Relaxed structures from a DFT study of Mg on Ga's site at the As core of the 90° Shockley partial in GaAs (F-43m)

They can include metastable forms and reference structures, such as a clean host or a free molecule. Learned potentials proposed many of the starting structures, and made any amorphous part.

The defect in the dipole's cell (As288Ga287Mg, charge +1), relaxed in r2SCAN:
576
Lattice="19.6274 -19.6999 0.0151 21.968 19.6999 -0.0305 0 0 16.0337" pbc="T T T"
Ga 22.715 -15.987 0.008
Ga 17.984 -12.718 0.008
As 17.963 -10.255 0.006
As 10.98 -10.248 0.021
Ga 20.282 -9.435 0.005
As 20.323 -6.975 0.005
As 27.211 -6.981 0.001
Ga 22.642 -6.151 0.002
Ga 29.517 -6.182 0.02
Ga 8.6 -6.123 0.014
Ga 15.702 -6.144 0.001
As 36.245 -3.823 -0.001
As 8.51 -3.66 0.016
As 15.826 -3.686 -0.002
As 22.767 -3.69 -0.001
As 29.593 -3.726 0.014
Ga 3.815 -2.869 0.01
Ga 18.188 -2.872 0.002
As 18.523 -0.427 0.001
Ga 1.113 0.422 0.009
As 21.141 2.87 -0.006
As 14.351 3 -0.005
Ga 23.476 3.708 -0.01
Ga 16.642 3.752 -0.003
As 30.584 6.149 0.043
As 16.71 6.184 0.006
As 23.584 6.163 -0.005
Ga 19.007 6.989 -0.003
Ga 25.916 6.976 -0.002
Ga 32.932 6.961 -0.003
As 12.133 9.413 -0.01
As 19.027 9.433 0.003
As 25.949 9.44 -0.004
Ga 14.432 10.208 0.026
Ga 21.325 10.262 -0.007
Ga 28.273 10.266 0.008
As 21.286 12.717 -0.01
As 28.249 12.732 -0.008
Ga 16.699 13.447 -0.003
Ga 23.588 13.542 -0.014
As 23.479 15.999 -0.024
Ga 18.856 16.792 -0.018
As 3.466 -0.415 0.061
Ga 7.896 0.427 0.067
Ga 30.577 3.674 0.058
As 14.407 12.642 0.066
Ga 31.912 -2.978 0.249
Ga 13.896 0.618 0.246
As 32.493 -0.621 0.854
Ga 11.624 0.618 1.328
As 34.785 -0.654 1.778
Ga 12.177 -6.061 1.946
As 12.236 -3.573 1.861
As 28.805 -0.47 1.941
Ga 24.332 0.425 1.921
As 10.963 2.936 1.903
As 16.967 -16.823 2.001
Ga 19.27 -15.985 2.008
As 19.162 -13.534 2.009
As 26.04 -13.499 1.99
Ga 14.458 -12.755 2.011
Ga 21.465 -12.711 2.007
As 14.462 -10.268 2.007
As 21.436 -10.257 2.006
As 28.306 -10.254 1.992
Ga 30.616 -9.502 2.003
Ga 9.816 -9.393 2.029
Ga 16.795 -9.439 2.012
Ga 23.738 -9.429 2.006
As 30.611 -7.079 2.009
As 16.839 -6.969 2.017
As 23.77 -6.978 2.005
As 9.829 -6.899 2.015
Ga 19.176 -6.156 2.011
Ga 26.077 -6.169 2
As 5.026 -3.67 2.023
As 19.305 -3.694 2.016
As 26.172 -3.714 1.996
Ga 35.127 -3.071 2.027
Ga 21.645 -2.86 2
Ga 28.48 -2.925 2.006
Ga 14.673 -2.823 1.982
As 21.97 -0.412 1.979
Ga 17.484 0.426 2.021
Ga 39.285 0.427 1.97
As 4.232 2.877 1.997
As 17.713 2.875 2.003
As 24.634 2.873 1.984
Ga 34.131 3.549 1.998
Ga 20.023 3.701 2
Ga 27.011 3.668 1.988
Ga 6.484 3.766 1.961
Ga 13.21 3.824 1.976
As 27.086 6.141 1.998
As 34.093 6.06 1.988
As 13.267 6.239 2.005
As 20.129 6.153 2.002
Ga 8.698 7.018 1.95
Ga 15.576 6.984 2.011
Ga 22.439 6.986 1.999
Ga 29.427 6.967 2.047
As 15.582 9.417 2.026
As 22.475 9.444 1.999
As 29.457 9.45 2.018
Ga 17.877 10.231 2.011
Ga 24.79 10.27 1.999
As 17.841 12.674 2.013
As 24.764 12.732 1.993
Ga 20.123 13.519 1.997
Ga 27.08 13.567 1.999
As 20.015 15.973 1.986
Ga 22.293 16.813 1.98
As 21.981 19.271 1.98
Ga 32.905 -6.317 2.124
Ga 7.346 -2.805 2.059
As 15.179 -0.404 2.063
Ga 4.637 0.434 2.056
As 31.684 2.771 2.118
As 7.027 -0.349 2.197
As 32.872 -3.899 2.255
Ga 31.053 0.373 2.506
As 11.756 -0.367 3.666
Ga 11.172 -2.766 3.917
As 38.098 -0.436 3.92
Ga 27.647 0.404 3.889
Ga 35.71 0.398 3.883
Ga 9.854 3.814 3.934
As 9.842 6.239 3.948
As 20.43 -16.822 4.013
Ga 22.718 -15.985 4.014
As 15.669 -13.548 4.011
As 22.611 -13.538 4.012
Ga 17.989 -12.721 4.011
Ga 24.901 -12.714 4.007
As 10.98 -10.267 4.023
As 17.967 -10.261 4.011
As 24.863 -10.271 4.008
Ga 27.159 -9.472 4
Ga 13.301 -9.397 4.003
Ga 20.285 -9.441 4.01
As 20.326 -6.983 4.01
As 27.161 -7.041 4.006
As 13.323 -6.904 3.983
Ga 29.472 -6.329 4.011
Ga 22.641 -6.153 4.007
Ga 15.679 -6.117 4.018
Ga 8.673 -6.016 4.026
As 29.461 -3.915 4
As 36.256 -3.79 4.048
As 22.76 -3.698 4.002
As 15.775 -3.648 4.029
As 8.696 -3.503 4.027
Ga 3.791 -2.88 4.016
Ga 18.158 -2.855 4.015
Ga 25.078 -2.875 3.996
As 3.457 -0.423 4.016
As 25.343 -0.421 3.967
Ga 1.131 0.428 3.995
Ga 20.863 0.422 4.01
As 28.146 2.83 4.019
As 35.41 2.843 3.988
As 14.288 2.882 3.964
As 21.15 2.87 4
As 7.57 2.995 3.987
Ga 16.587 3.692 4.003
Ga 23.486 3.703 3.99
Ga 37.742 3.692 3.973
As 16.683 6.142 4.014
As 23.594 6.164 3.998
Ga 32.937 6.935 4.002
Ga 12.136 7.022 4.007
Ga 18.986 6.959 4.006
Ga 25.926 6.987 3.997
As 12.129 9.445 4.012
As 19.017 9.408 4.01
As 25.969 9.459 3.999
Ga 14.445 10.186 4.044
Ga 21.314 10.248 4.004
Ga 28.297 10.307 4.011
As 21.279 12.704 4
As 28.305 12.791 3.998
Ga 16.7 13.465 4.028
Ga 23.578 13.531 3.995
As 23.464 15.987 3.986
Ga 18.863 16.811 3.985
As 18.505 -0.409 4.062
Ga 14.059 0.419 4.057
Ga 30.572 3.612 4.119
As 30.59 6.103 4.068
As 14.432 12.609 4.088
Ga 31.676 -3.048 4.245
Ga 8.053 0.612 4.259
As 31.137 -0.646 4.81
Ga 10.32 0.613 5.349
As 28.828 -0.625 5.766
As 34.785 -0.488 5.931
Ga 39.257 0.418 5.928
As 10.941 2.932 5.915
As 16.954 -16.828 6.014
Ga 19.262 -15.994 6.017
As 19.153 -13.54 6.02
As 26.04 -13.498 6.024
Ga 14.501 -12.709 6.016
Ga 21.459 -12.72 6.019
As 21.427 -10.265 6.018
As 28.308 -10.254 6.005
As 14.481 -10.239 6.005
Ga 30.612 -9.479 6.032
Ga 9.816 -9.404 6.028
Ga 16.811 -9.428 6.014
Ga 23.728 -9.441 6.011
As 30.606 -7.052 6.04
As 16.851 -6.966 6.009
As 23.754 -6.993 6.013
As 9.829 -6.909 6.026
Ga 19.185 -6.154 6.012
Ga 26.06 -6.203 6.012
Ga 12.174 -6.065 6.007
As 26.124 -3.758 6.012
As 5.006 -3.693 6.012
As 19.311 -3.697 6.008
As 12.227 -3.571 6.003
Ga 28.425 -3.031 5.989
Ga 35.085 -2.952 6.022
Ga 21.649 -2.866 6.007
Ga 7.318 -2.827 6.012
As 21.968 -0.418 6.01
Ga 4.487 0.438 6.038
Ga 24.291 0.439 5.987
As 4.228 2.889 6.006
As 17.694 2.865 6.011
As 24.614 2.883 6.003
Ga 13.233 3.728 5.974
Ga 20.016 3.687 6.002
Ga 26.975 3.698 5.995
Ga 34.235 3.679 6.033
Ga 6.493 3.767 6.017
As 20.124 6.143 6.008
As 34.15 6.145 6.007
As 13.256 6.17 5.995
As 27.074 6.16 6.008
Ga 8.704 7.012 5.968
Ga 15.559 6.959 6.021
Ga 22.436 6.975 6.002
Ga 29.42 6.972 6.044
As 15.58 9.395 6.044
As 22.472 9.433 6.005
As 29.454 9.452 6.018
Ga 17.876 10.213 6.016
Ga 24.787 10.257 6.001
As 17.85 12.655 6.018
As 24.757 12.718 5.997
Ga 20.125 13.524 6.003
Ga 27.07 13.55 5.994
As 20.017 15.982 5.992
Ga 22.296 16.823 5.99
As 21.987 19.283 5.964
Ga 32.905 -6.294 6.096
Ga 14.639 -2.795 6.056
As 6.782 -0.408 6.096
Ga 17.33 0.424 6.066
As 31.906 2.822 6.145
As 32.872 -3.862 6.177
As 14.931 -0.343 6.194
Ga 32.556 0.438 6.473
As 10.19 -0.395 7.671
Ga 10.83 -2.792 7.917
As 25.482 -0.419 7.931
Ga 27.874 0.419 7.888
Ga 35.928 0.378 7.893
Ga 9.868 3.782 7.933
As 20.428 -16.822 8.023
Ga 22.717 -15.987 8.026
As 15.672 -13.536 8.026
As 22.618 -13.533 8.022
Ga 17.99 -12.712 8.026
Ga 24.899 -12.673 8.017
As 10.979 -10.259 8.036
As 17.964 -10.251 8.024
As 24.877 -10.232 8.017
Ga 13.31 -9.424 8.014
Ga 20.283 -9.434 8.022
Ga 27.181 -9.432 8.009
As 20.321 -6.975 8.022
As 27.204 -6.987 8.018
As 13.353 -6.946 7.991
Ga 22.639 -6.152 8.019
Ga 29.51 -6.196 8.038
Ga 8.601 -6.123 8.029
Ga 15.701 -6.147 8.018
As 36.234 -3.801 8.009
As 8.511 -3.659 8.032
As 15.825 -3.687 8.015
As 22.759 -3.693 8.017
As 29.567 -3.741 8.032
Ga 3.818 -2.868 8.027
Ga 18.187 -2.874 8.019
Ga 25.08 -2.863 8.01
As 18.52 -0.428 8.017
As 38.234 -0.442 7.963
Ga 1.121 0.424 8.023
Ga 20.847 0.423 8
As 35.438 2.816 8.022
As 7.621 2.893 8.001
As 21.139 2.869 8.01
As 28.178 2.858 7.976
As 14.35 2.999 8.012
Ga 23.472 3.708 8.005
Ga 37.747 3.704 8.004
Ga 16.642 3.75 8.015
As 30.595 6.106 8.041
As 9.837 6.211 7.967
As 16.71 6.182 8.026
As 23.581 6.163 8.01
Ga 32.935 6.947 8.016
Ga 12.138 6.985 7.997
Ga 19.008 6.984 8.014
Ga 25.911 6.978 8.012
As 12.134 9.412 8.007
As 19.03 9.427 8.02
As 25.948 9.441 8.01
Ga 14.434 10.204 8.046
Ga 21.326 10.26 8.01
Ga 28.271 10.27 8.017
As 21.29 12.716 8.007
As 28.248 12.736 8.005
Ga 16.694 13.459 8.01
Ga 23.591 13.541 8.002
As 23.484 15.999 7.993
Ga 18.855 16.794 7.997
As 3.472 -0.413 8.076
Ga 7.897 0.428 8.085
Ga 30.588 3.615 8.1
As 14.408 12.64 8.09
Ga 31.883 -3.015 8.238
Ga 13.897 0.617 8.263
As 32.438 -0.625 8.747
Ga 11.624 0.618 9.347
As 34.731 -0.62 9.778
As 12.237 -3.573 9.877
As 28.77 -0.473 9.94
Ga 24.318 0.428 9.946
As 10.963 2.936 9.92
As 16.974 -16.82 10.028
Ga 19.275 -15.984 10.03
As 19.163 -13.532 10.027
As 26.04 -13.499 10.007
Ga 14.459 -12.754 10.032
Ga 21.466 -12.71 10.024
As 14.462 -10.267 10.025
As 21.435 -10.257 10.023
As 28.306 -10.254 10.009
Ga 30.616 -9.503 10.021
Ga 9.816 -9.392 10.041
Ga 16.795 -9.439 10.03
Ga 23.737 -9.43 10.024
As 30.609 -7.08 10.027
As 16.839 -6.968 10.035
As 23.768 -6.979 10.022
As 9.829 -6.899 10.03
Ga 19.176 -6.156 10.029
Ga 26.074 -6.171 10.019
Ga 12.177 -6.061 9.962
As 5.027 -3.67 10.04
As 19.303 -3.695 10.034
As 26.166 -3.716 10.013
Ga 35.108 -3.042 10.029
Ga 21.643 -2.861 10.02
Ga 28.472 -2.929 10.034
Ga 14.674 -2.823 9.999
As 21.962 -0.412 9.998
Ga 17.486 0.425 10.04
Ga 39.292 0.43 9.976
As 4.232 2.877 10.015
As 17.713 2.874 10.021
As 24.63 2.875 9.998
Ga 34.135 3.549 10.032
Ga 20.023 3.699 10.018
Ga 27.005 3.674 10.007
Ga 6.484 3.766 9.979
Ga 13.21 3.824 9.993
As 27.084 6.146 10.008
As 34.094 6.06 10.013
As 13.267 6.239 10.023
As 20.13 6.152 10.019
Ga 8.699 7.018 9.967
Ga 15.576 6.985 10.03
Ga 22.44 6.986 10.017
Ga 29.426 6.971 10.037
As 15.582 9.419 10.047
As 22.476 9.443 10.016
As 29.456 9.453 10.018
Ga 17.877 10.23 10.022
Ga 24.79 10.269 10.015
As 17.842 12.673 10.019
As 24.765 12.732 10.01
Ga 20.124 13.519 10.011
Ga 27.081 13.567 10.014
As 20.017 15.972 9.997
Ga 22.294 16.813 9.993
As 21.986 19.272 9.989
Ga 32.896 -6.301 10.136
Ga 7.347 -2.805 10.076
As 15.181 -0.404 10.081
Ga 4.64 0.434 10.074
As 7.029 -0.349 10.215
As 31.685 2.766 10.153
As 32.856 -3.876 10.262
Ga 31.015 0.37 10.471
As 11.758 -0.367 11.683
Ga 11.172 -2.766 11.934
As 38.109 -0.438 11.914
Ga 27.648 0.411 11.908
Ga 35.72 0.382 11.945
As 20.431 -16.823 12.033
Ga 22.718 -15.985 12.033
As 15.666 -13.551 12.031
As 22.61 -13.539 12.03
Ga 17.986 -12.723 12.029
Ga 24.9 -12.714 12.025
As 10.98 -10.256 12.038
As 17.967 -10.262 12.029
As 24.862 -10.272 12.026
Ga 27.157 -9.473 12.017
Ga 13.302 -9.391 12.02
Ga 20.285 -9.441 12.028
As 20.327 -6.983 12.027
As 27.158 -7.043 12.023
As 13.325 -6.9 12
Ga 29.468 -6.33 12.03
Ga 22.641 -6.152 12.025
Ga 15.68 -6.115 12.036
Ga 8.673 -6.015 12.041
As 29.469 -3.923 12.017
As 36.256 -3.798 12.036
As 22.763 -3.697 12.021
As 15.776 -3.646 12.046
As 8.696 -3.503 12.044
Ga 3.79 -2.881 12.033
Ga 18.159 -2.854 12.034
Ga 25.081 -2.872 12.016
As 3.456 -0.424 12.032
As 25.344 -0.418 11.983
Ga 1.13 0.426 12.009
Ga 20.865 0.422 12.033
As 28.143 2.842 12.027
As 35.393 2.833 12.026
As 14.288 2.882 11.981
As 21.151 2.871 12.018
As 7.57 2.996 12.004
Ga 16.587 3.693 12.021
Ga 23.487 3.703 12.008
Ga 37.726 3.686 11.996
Ga 9.854 3.814 11.951
As 16.684 6.143 12.031
As 9.843 6.24 11.965
As 23.596 6.164 12.015
Ga 32.933 6.949 12.019
Ga 12.137 7.024 12.024
Ga 18.987 6.961 12.022
Ga 25.928 6.988 12.014
As 12.129 9.447 12.029
As 19.017 9.41 12.024
As 25.97 9.459 12.014
Ga 21.314 10.248 12.02
Ga 28.299 10.303 12.022
As 21.278 12.704 12.016
As 28.306 12.789 12.012
Ga 16.699 13.464 12.028
Ga 23.578 13.53 12.011
As 23.462 15.986 12.002
Ga 18.86 16.81 11.992
As 18.507 -0.409 12.082
Ga 14.06 0.419 12.074
Ga 30.554 3.679 12.127
As 30.576 6.149 12.058
Ga 14.44 10.201 12.059
As 14.423 12.627 12.105
Ga 31.667 -3.005 12.251
Ga 8.053 0.612 12.279
As 31.191 -0.621 12.748
Ga 10.319 0.613 13.364
As 28.876 -0.623 13.743
As 34.81 -0.569 13.94
Ga 39.251 0.41 13.941
As 10.942 2.931 13.932
As 16.947 -16.835 14.03
Ga 19.255 -15.997 14.035
As 19.151 -13.543 14.037
As 26.04 -13.497 14.041
Ga 14.498 -12.701 14.033
Ga 21.457 -12.72 14.036
As 21.427 -10.266 14.035
As 28.309 -10.252 14.022
As 14.483 -10.231 14.022
Ga 9.817 -9.398 14.044
Ga 16.812 -9.424 14.031
Ga 23.729 -9.44 14.028
As 16.854 -6.963 14.027
As 23.757 -6.991 14.031
As 9.829 -6.904 14.043
Ga 19.187 -6.152 14.029
Ga 26.063 -6.198 14.03
Ga 12.174 -6.061 14.024
As 26.139 -3.753 14.028
As 5.004 -3.696 14.029
As 19.314 -3.695 14.026
As 12.228 -3.569 14.02
Ga 28.443 -3.019 14.001
Ga 35.125 -2.975 14.031
Ga 21.653 -2.864 14.026
Ga 7.316 -2.828 14.029
As 21.978 -0.417 14.031
Ga 24.306 0.437 14.012
As 4.229 2.888 14.024
As 17.696 2.866 14.028
As 24.616 2.883 14.02
Ga 13.233 3.729 13.991
Ga 20.018 3.689 14.02
Ga 26.976 3.698 14.01
Ga 34.156 3.698 14.042
Ga 6.494 3.767 14.035
As 20.126 6.146 14.026
As 13.256 6.171 14.012
As 27.076 6.162 14.025
As 34.148 6.165 14.023
Ga 8.704 7.013 13.986
Ga 15.558 6.964 14.036
Ga 22.439 6.976 14.019
As 22.473 9.434 14.022
As 29.453 9.462 14.035
Ga 17.875 10.216 14.029
Ga 24.788 10.256 14.019
As 17.846 12.657 14.027
As 24.756 12.718 14.014
Ga 20.121 13.525 14.018
Ga 27.071 13.545 14.011
As 20.012 15.981 14.005
Ga 22.292 16.822 14.004
As 21.985 19.282 13.977
Ga 30.612 -9.474 14.05
As 30.609 -7.048 14.057
Ga 32.899 -6.258 14.116
Ga 14.639 -2.793 14.073
As 6.778 -0.408 14.113
Ga 4.483 0.436 14.056
Ga 17.331 0.425 14.084
As 31.804 2.929 14.117
Ga 29.418 6.985 14.06
As 15.577 9.401 14.057
As 32.878 -3.829 14.192
As 14.932 -0.342 14.211
Mg 32.571 0.533 14.561
As 10.189 -0.395 15.687
Ga 10.829 -2.792 15.934
As 25.519 -0.417 15.949
Ga 35.929 0.341 15.877
Ga 27.933 0.416 15.885
Ga 9.868 3.782 15.949
As 20.426 -16.824 16.039
As 15.664 -13.546 16.039
As 22.618 -13.533 16.039
Ga 24.899 -12.671 16.033
As 24.879 -10.23 16.034
Ga 13.311 -9.418 16.031
Ga 27.184 -9.427 16.025
As 13.354 -6.942 16.008
Ga 25.091 -2.858 16.024
As 38.246 -0.445 15.987
Ga 20.851 0.424 16.017
As 35.4 2.792 16.014
As 7.621 2.893 16.017
As 28.184 2.865 15.992
Ga 37.715 3.688 16.01
As 9.837 6.211 15.984
Ga 12.137 6.986 16.014
